Relaxed structures from a DFT study of cyclo[C(CH2CH3)CH2CH2CHCH] adsorbed on Co/Si-terminated CoSi2(110)

They can include metastable forms and reference structures, such as a clean host or a free molecule. Learned potentials proposed many of the starting structures, and made any amorphous part.

A slab (C7Co30H11Si60), relaxed in rev-vdW-DF2 with the first 54 atoms held:
108
Lattice="11.3475 0 0 -3.7825 10.6985 0 0 0 25" pbc="T T F"
Co 0 0 6
Si 6.935 0.446 6
Si 9.456 1.337 6
Co 5.043 1.783 6
Si 0.63 2.229 6
Si 3.152 3.12 6
Co -1.261 3.566 6
Si 5.674 4.012 6
Si 8.195 4.904 6
Co 3.783 5.349 6
Si -0.63 5.795 6
Si 1.891 6.687 6
Co -2.522 7.132 6
Si 4.413 7.578 6
Si 6.935 8.47 6
Co 2.522 8.915 6
Si -1.891 9.361 6
Si 0.63 10.253 6
Si 1.261 0.446 7.891
Co 8.195 0.892 7.891
Si 3.783 1.337 7.891
Si 6.304 2.229 7.891
Co 1.891 2.675 7.891
Si 8.826 3.12 7.891
Si 0 4.012 7.891
Co 6.935 4.458 7.891
Si 2.522 4.904 7.891
Si 5.043 5.795 7.891
Co 0.63 6.241 7.891
Si 7.565 6.687 7.891
Si -1.261 7.578 7.891
Co 5.674 8.024 7.891
Si 1.261 8.47 7.891
Si 3.782 9.361 7.891
Co -0.63 9.807 7.891
Si 6.304 10.253 7.891
Co 0 0 9.783
Si 6.935 0.446 9.783
Si 9.456 1.337 9.783
Co 5.043 1.783 9.783
Si 0.63 2.229 9.783
Si 3.152 3.12 9.783
Co -1.261 3.566 9.783
Si 5.674 4.012 9.783
Si 8.195 4.904 9.783
Co 3.783 5.349 9.783
Si -0.63 5.795 9.783
Si 1.891 6.687 9.783
Co -2.522 7.132 9.783
Si 4.413 7.578 9.783
Si 6.935 8.47 9.783
Co 2.522 8.915 9.783
Si -1.891 9.361 9.783
Si 0.63 10.253 9.783
Si 3.754 1.326 11.642
Co 1.876 2.682 11.624
Co 0.618 6.252 11.616
Co 5.652 8.043 11.605
Co -0.584 9.784 11.617
Si 1.29 0.425 11.681
Si 6.289 2.246 11.689
Si 8.813 3.127 11.676
Si -0.012 4.02 11.685
Co 6.924 4.476 11.66
Si 2.515 4.916 11.685
Si 5.017 5.801 11.685
Si 7.56 6.714 11.699
Si -1.28 7.582 11.699
Si 6.333 10.234 11.689
Co 8.171 0.866 11.754
Si 1.319 8.46 11.768
Si 3.733 9.336 11.801
Si 9.623 1.367 13.409
Co 4.937 1.781 13.479
Co -1.255 3.577 13.544
Si 5.583 4.005 13.503
Si 8.216 4.919 13.515
Si -0.638 5.817 13.539
Si 4.523 7.553 13.514
Si 6.838 0.469 13.586
Si 0.675 2.229 13.561
Si 3.1 3.173 13.551
Co 3.727 5.41 13.572
Si 1.757 6.625 13.559
Co -2.534 7.171 13.567
Si 6.876 8.441 13.564
Si -1.768 9.381 13.58
Si 0.633 10.191 13.559
Co -3.712 10.657 13.55
Co 2.538 8.764 13.836
C 7.284 0.307 15.462
H 4.595 9.03 15.636
C 3.612 9.5 15.567
H 8.208 0.832 15.745
H 5.414 1.427 15.901
H 0.477 6.882 16.107
C 2.447 8.939 16.108
H 3.044 6.871 16.273
H 0.525 10.029 16.262
C 6.078 0.673 16.366
C 1.553 10.045 16.659
C 2.415 7.601 16.808
C 1.019 7.03 17.053
H 6.45 1.122 17.3
H 1.081 6.057 17.562
H 0.413 7.701 17.68
H 1.455 9.887 17.749
H 2.903 7.761 17.792

A slab (C7Co30H11Si60), relaxed in rev-vdW-DF2 with the first 54 atoms held:
108
Lattice="11.3475 0 0 -3.7825 10.6985 0 0 0 25" pbc="T T F"
Co 0 0 6
Si 6.935 0.446 6
Si 9.456 1.337 6
Co 5.043 1.783 6
Si 0.63 2.229 6
Si 3.152 3.12 6
Co -1.261 3.566 6
Si 5.674 4.012 6
Si 8.195 4.904 6
Co 3.783 5.349 6
Si -0.63 5.795 6
Si 1.891 6.687 6
Co -2.522 7.132 6
Si 4.413 7.578 6
Si 6.935 8.47 6
Co 2.522 8.915 6
Si -1.891 9.361 6
Si 0.63 10.253 6
Si 1.261 0.446 7.891
Co 8.195 0.892 7.891
Si 3.783 1.337 7.891
Si 6.304 2.229 7.891
Co 1.891 2.675 7.891
Si 8.826 3.12 7.891
Si 0 4.012 7.891
Co 6.935 4.458 7.891
Si 2.522 4.904 7.891
Si 5.043 5.795 7.891
Co 0.63 6.241 7.891
Si 7.565 6.687 7.891
Si -1.261 7.578 7.891
Co 5.674 8.024 7.891
Si 1.261 8.47 7.891
Si 3.782 9.361 7.891
Co -0.63 9.807 7.891
Si 6.304 10.253 7.891
Co 0 0 9.783
Si 6.935 0.446 9.783
Si 9.456 1.337 9.783
Co 5.043 1.783 9.783
Si 0.63 2.229 9.783
Si 3.152 3.12 9.783
Co -1.261 3.566 9.783
Si 5.674 4.012 9.783
Si 8.195 4.904 9.783
Co 3.783 5.349 9.783
Si -0.63 5.795 9.783
Si 1.891 6.687 9.783
Co -2.522 7.132 9.783
Si 4.413 7.578 9.783
Si 6.935 8.47 9.783
Co 2.522 8.915 9.783
Si -1.891 9.361 9.783
Si 0.63 10.253 9.783
Si 1.29 0.457 11.641
Co 1.844 2.698 11.617
Co 6.955 4.438 11.604
Co 0.642 6.23 11.616
Co -0.615 9.8 11.624
Si 3.753 1.358 11.681
Si 6.276 2.247 11.689
Si 2.541 4.901 11.699
Si 5.047 5.768 11.698
Si 7.59 6.681 11.684
Si -1.254 7.566 11.685
Co 5.684 8.006 11.66
Si 1.274 8.461 11.685
Si 3.796 9.355 11.676
Si 6.32 10.235 11.689
Co 8.221 0.917 11.755
Si 8.874 3.145 11.8
Si -0.059 4.022 11.769
Si 6.769 0.416 13.409
Co 0.108 0.002 13.479
Si 8.083 4.931 13.512
Si 1.898 6.665 13.539
Si 4.393 7.564 13.515
Si 7.026 8.477 13.503
Co 2.515 8.904 13.545
Si 9.556 1.314 13.586
Co 4.973 1.824 13.55
Si 0.627 2.292 13.56
Si 3.03 3.102 13.579
Si 5.729 4.041 13.563
Co 3.794 5.313 13.567
Si -0.495 5.858 13.56
Co -2.467 7.072 13.571
Si -1.838 9.308 13.551
Si 0.586 10.252 13.561
Co -1.282 3.72 13.835
C 9.112 1.476 15.462
C 8.985 2.98 15.56
H 7.995 3.439 15.621
H 8.194 0.942 15.748
H 10.997 0.384 15.906
C -1.208 3.559 16.106
H 0.722 5.663 16.122
H 0.727 2.495 16.27
H -1.844 5.615 16.263
C 10.322 1.129 16.369
C -0.302 2.466 16.663
C -1.205 4.898 16.804
C 0.176 5.497 17.063
H 9.954 0.675 17.302
H 0.088 6.466 17.576
H 0.792 4.836 17.69
H -0.211 2.626 17.753
H 9.648 4.729 17.784

A slab (C7Co30H11Si60), relaxed in rev-vdW-DF2 with the first 54 atoms held:
108
Lattice="11.3475 0 0 -3.7825 10.6985 0 0 0 25" pbc="T T F"
Co 0 0 6
Si 6.935 0.446 6
Si 9.456 1.337 6
Co 5.043 1.783 6
Si 0.63 2.229 6
Si 3.152 3.12 6
Co -1.261 3.566 6
Si 5.674 4.012 6
Si 8.195 4.904 6
Co 3.783 5.349 6
Si -0.63 5.795 6
Si 1.891 6.687 6
Co -2.522 7.132 6
Si 4.413 7.578 6
Si 6.935 8.47 6
Co 2.522 8.915 6
Si -1.891 9.361 6
Si 0.63 10.253 6
Si 1.261 0.446 7.891
Co 8.195 0.892 7.891
Si 3.783 1.337 7.891
Si 6.304 2.229 7.891
Co 1.891 2.675 7.891
Si 8.826 3.12 7.891
Si 0 4.012 7.891
Co 6.935 4.458 7.891
Si 2.522 4.904 7.891
Si 5.043 5.795 7.891
Co 0.63 6.241 7.891
Si 7.565 6.687 7.891
Si -1.261 7.578 7.891
Co 5.674 8.024 7.891
Si 1.261 8.47 7.891
Si 3.782 9.361 7.891
Co -0.63 9.807 7.891
Si 6.304 10.253 7.891
Co 0 0 9.783
Si 6.935 0.446 9.783
Si 9.456 1.337 9.783
Co 5.043 1.783 9.783
Si 0.63 2.229 9.783
Si 3.152 3.12 9.783
Co -1.261 3.566 9.783
Si 5.674 4.012 9.783
Si 8.195 4.904 9.783
Co 3.783 5.349 9.783
Si -0.63 5.795 9.783
Si 1.891 6.687 9.783
Co -2.522 7.132 9.783
Si 4.413 7.578 9.783
Si 6.935 8.47 9.783
Co 2.522 8.915 9.783
Si -1.891 9.361 9.783
Si 0.63 10.253 9.783
Co 8.242 0.865 11.614
Si 8.795 3.109 11.639
Co 6.919 4.465 11.622
Co 5.658 8.032 11.607
Co -0.645 9.827 11.602
Si 3.811 1.323 11.692
Si 6.334 2.208 11.681
Si -0.016 4.03 11.689
Si 2.51 4.908 11.678
Si 5.029 5.806 11.689
Co 0.621 6.26 11.665
Si 7.553 6.702 11.685
Si -1.286 7.585 11.682
Si 1.261 8.498 11.701
Si 3.765 9.359 11.704
Si 1.215 0.42 11.796
Co 1.863 2.65 11.761
Si 6.366 10.234 11.768
Si 3.315 3.151 13.417
Si 9.466 1.275 13.543
Co 9.978 3.568 13.476
Co 3.789 5.361 13.547
Si -0.735 5.791 13.501
Si 1.922 6.706 13.509
Si -1.767 9.336 13.508
Si 7.06 0.468 13.578
Co 5.115 1.745 13.553
Si 0.522 2.244 13.598
Si 5.721 4.014 13.56
Si 8.14 4.962 13.551
Co 8.764 7.206 13.567
Si 4.423 7.607 13.572
Si 6.767 8.398 13.58
Co 2.514 8.954 13.571
Si 0.581 10.226 13.564
Co 7.596 10.531 13.816
C 0.942 2.059 15.482
H 2.098 0.116 15.622
C 1.1 0.559 15.573
H 1.843 2.613 15.785
H -0.96 3.121 15.94
C 7.515 10.645 16.085
H 9.341 0.967 16.171
H 8.173 8.597 16.158
C -0.286 2.364 16.383
C 10.346 1.011 16.623
H 6.507 8.84 16.691
C 7.519 9.277 16.727
H 0.07 2.783 17.338
H 10.195 0.839 17.702
C 8.011 9.323 18.184
H -2.318 9.736 18.239
H 8.031 8.309 18.606
H 7.36 9.937 18.823

A slab (C7Co30H11Si60), relaxed in rev-vdW-DF2 with the first 54 atoms held:
108
Lattice="11.3475 0 0 -3.7825 10.6985 0 0 0 25" pbc="T T F"
Co 0 0 6
Si 6.935 0.446 6
Si 9.456 1.337 6
Co 5.043 1.783 6
Si 0.63 2.229 6
Si 3.152 3.12 6
Co -1.261 3.566 6
Si 5.674 4.012 6
Si 8.195 4.904 6
Co 3.783 5.349 6
Si -0.63 5.795 6
Si 1.891 6.687 6
Co -2.522 7.132 6
Si 4.413 7.578 6
Si 6.935 8.47 6
Co 2.522 8.915 6
Si -1.891 9.361 6
Si 0.63 10.253 6
Si 1.261 0.446 7.891
Co 8.195 0.892 7.891
Si 3.783 1.337 7.891
Si 6.304 2.229 7.891
Co 1.891 2.675 7.891
Si 8.826 3.12 7.891
Si 0 4.012 7.891
Co 6.935 4.458 7.891
Si 2.522 4.904 7.891
Si 5.043 5.795 7.891
Co 0.63 6.241 7.891
Si 7.565 6.687 7.891
Si -1.261 7.578 7.891
Co 5.674 8.024 7.891
Si 1.261 8.47 7.891
Si 3.782 9.361 7.891
Co -0.63 9.807 7.891
Si 6.304 10.253 7.891
Co 0 0 9.783
Si 6.935 0.446 9.783
Si 9.456 1.337 9.783
Co 5.043 1.783 9.783
Si 0.63 2.229 9.783
Si 3.152 3.12 9.783
Co -1.261 3.566 9.783
Si 5.674 4.012 9.783
Si 8.195 4.904 9.783
Co 3.783 5.349 9.783
Si -0.63 5.795 9.783
Si 1.891 6.687 9.783
Co -2.522 7.132 9.783
Si 4.413 7.578 9.783
Si 6.935 8.47 9.783
Co 2.522 8.915 9.783
Si -1.891 9.361 9.783
Si 0.63 10.253 9.783
Co 8.18 0.899 11.607
Co 1.878 2.695 11.602
Co 6.982 4.431 11.614
Si 7.534 6.674 11.639
Co 5.659 8.031 11.622
Si 1.236 0.453 11.681
Si 3.783 1.365 11.701
Si 6.287 2.226 11.704
Si 2.55 4.889 11.691
Si 5.073 5.774 11.681
Si -1.277 7.596 11.689
Si 1.249 8.475 11.678
Si 3.768 9.373 11.69
Co -0.64 9.825 11.664
Si 6.292 10.268 11.685
Si 8.888 3.101 11.768
Si -0.045 3.986 11.794
Co 0.601 6.216 11.762
Si 2.055 6.717 13.416
Si 0.757 2.203 13.507
Si 8.205 4.841 13.544
Co 8.716 7.135 13.476
Co 2.528 8.927 13.548
Si -1.995 9.358 13.502
Si 0.658 10.271 13.51
Co 11.285 0.073 13.567
Si 6.946 0.475 13.572
Si 9.287 1.265 13.583
Co 5.036 1.82 13.571
Si 3.106 3.094 13.562
Si 5.798 4.033 13.577
Co 3.855 5.312 13.553
Si -0.741 5.809 13.598
Si 4.46 7.582 13.559
Si 6.88 8.529 13.551
Co 10.119 3.397 13.814
C -0.319 5.624 15.48
H 0.85 3.689 15.61
C -0.151 4.125 15.567
H 0.579 6.183 15.783
H -2.228 6.671 15.943
H 10.72 1.458 16.144
C 10.054 3.504 16.083
H 8.09 4.508 16.177
C -1.547 5.92 16.384
C 9.096 4.56 16.625
H 9.063 1.696 16.705
C 10.075 2.136 16.724
H -1.192 6.34 17.338
H 8.949 4.387 17.705
C -0.754 2.187 18.171
H 0.266 2.597 18.206
H 10.619 1.173 18.597
H 9.956 2.804 18.82

A slab (C7Co30H11Si60), relaxed in rev-vdW-DF2 with the first 54 atoms held:
108
Lattice="11.3475 0 0 -3.7825 10.6985 0 0 0 25" pbc="T T F"
Co 0 0 6
Si 6.935 0.446 6
Si 9.456 1.337 6
Co 5.043 1.783 6
Si 0.63 2.229 6
Si 3.152 3.12 6
Co -1.261 3.566 6
Si 5.674 4.012 6
Si 8.195 4.904 6
Co 3.783 5.349 6
Si -0.63 5.795 6
Si 1.891 6.687 6
Co -2.522 7.132 6
Si 4.413 7.578 6
Si 6.935 8.47 6
Co 2.522 8.915 6
Si -1.891 9.361 6
Si 0.63 10.253 6
Si 1.261 0.446 7.891
Co 8.195 0.892 7.891
Si 3.783 1.337 7.891
Si 6.304 2.229 7.891
Co 1.891 2.675 7.891
Si 8.826 3.12 7.891
Si 0 4.012 7.891
Co 6.935 4.458 7.891
Si 2.522 4.904 7.891
Si 5.043 5.795 7.891
Co 0.63 6.241 7.891
Si 7.565 6.687 7.891
Si -1.261 7.578 7.891
Co 5.674 8.024 7.891
Si 1.261 8.47 7.891
Si 3.782 9.361 7.891
Co -0.63 9.807 7.891
Si 6.304 10.253 7.891
Co 0 0 9.783
Si 6.935 0.446 9.783
Si 9.456 1.337 9.783
Co 5.043 1.783 9.783
Si 0.63 2.229 9.783
Si 3.152 3.12 9.783
Co -1.261 3.566 9.783
Si 5.674 4.012 9.783
Si 8.195 4.904 9.783
Co 3.783 5.349 9.783
Si -0.63 5.795 9.783
Si 1.891 6.687 9.783
Co -2.522 7.132 9.783
Si 4.413 7.578 9.783
Si 6.935 8.47 9.783
Co 2.522 8.915 9.783
Si -1.891 9.361 9.783
Si 0.63 10.253 9.783
Co 8.185 0.886 11.599
Co 1.919 2.691 11.599
Co 0.63 6.227 11.627
Co -0.658 9.817 11.613
Si 1.25 0.48 11.701
Si 3.796 1.334 11.704
Si 6.294 2.208 11.705
Si 8.851 3.098 11.702
Si 0.011 3.99 11.691
Co 6.953 4.442 11.658
Si 2.539 4.912 11.694
Si 5.064 5.786 11.676
Si 7.576 6.681 11.705
Si -1.253 7.584 11.672
Co 5.694 8.047 11.747
Si 1.233 8.473 11.683
Si 3.75 9.379 11.693
Si 6.319 10.288 11.75
Si 4.256 7.547 13.406
Si 5.668 3.994 13.523
Si 8.291 4.875 13.526
Si -0.604 5.719 13.548
Co -2.453 7.126 13.52
Co 0.004 0.23 13.592
Si 6.975 0.445 13.566
Si 9.277 1.296 13.586
Co 5.05 1.742 13.571
Si 0.854 2.363 13.617
Si 3.162 3.1 13.565
Co -1.188 3.439 13.575
Co 3.792 5.343 13.55
Si 1.841 6.669 13.565
Si 7.017 8.549 13.605
Co 2.443 8.933 13.555
Si -1.912 9.422 13.55
Si 0.501 10.228 13.584
C 6.49 8.737 15.506
H 5.431 9.042 15.527
H 6.62 6.533 15.825
H -2.401 7.301 15.794
H 11.045 0.149 15.961
C 7.429 9.765 16.055
H 2.088 1.032 16.219
C 6.83 7.485 16.337
C 8.319 7.692 16.652
C -2.871 9.187 16.701
H -0.779 9.443 16.755
C 2.122 0.661 17.255
H 6.244 7.508 17.273
C -1.667 9.835 17.293
H 8.683 7.164 17.547
H 3.035 1.06 17.72
H 1.257 1.078 17.793
H -1.547 9.471 18.33
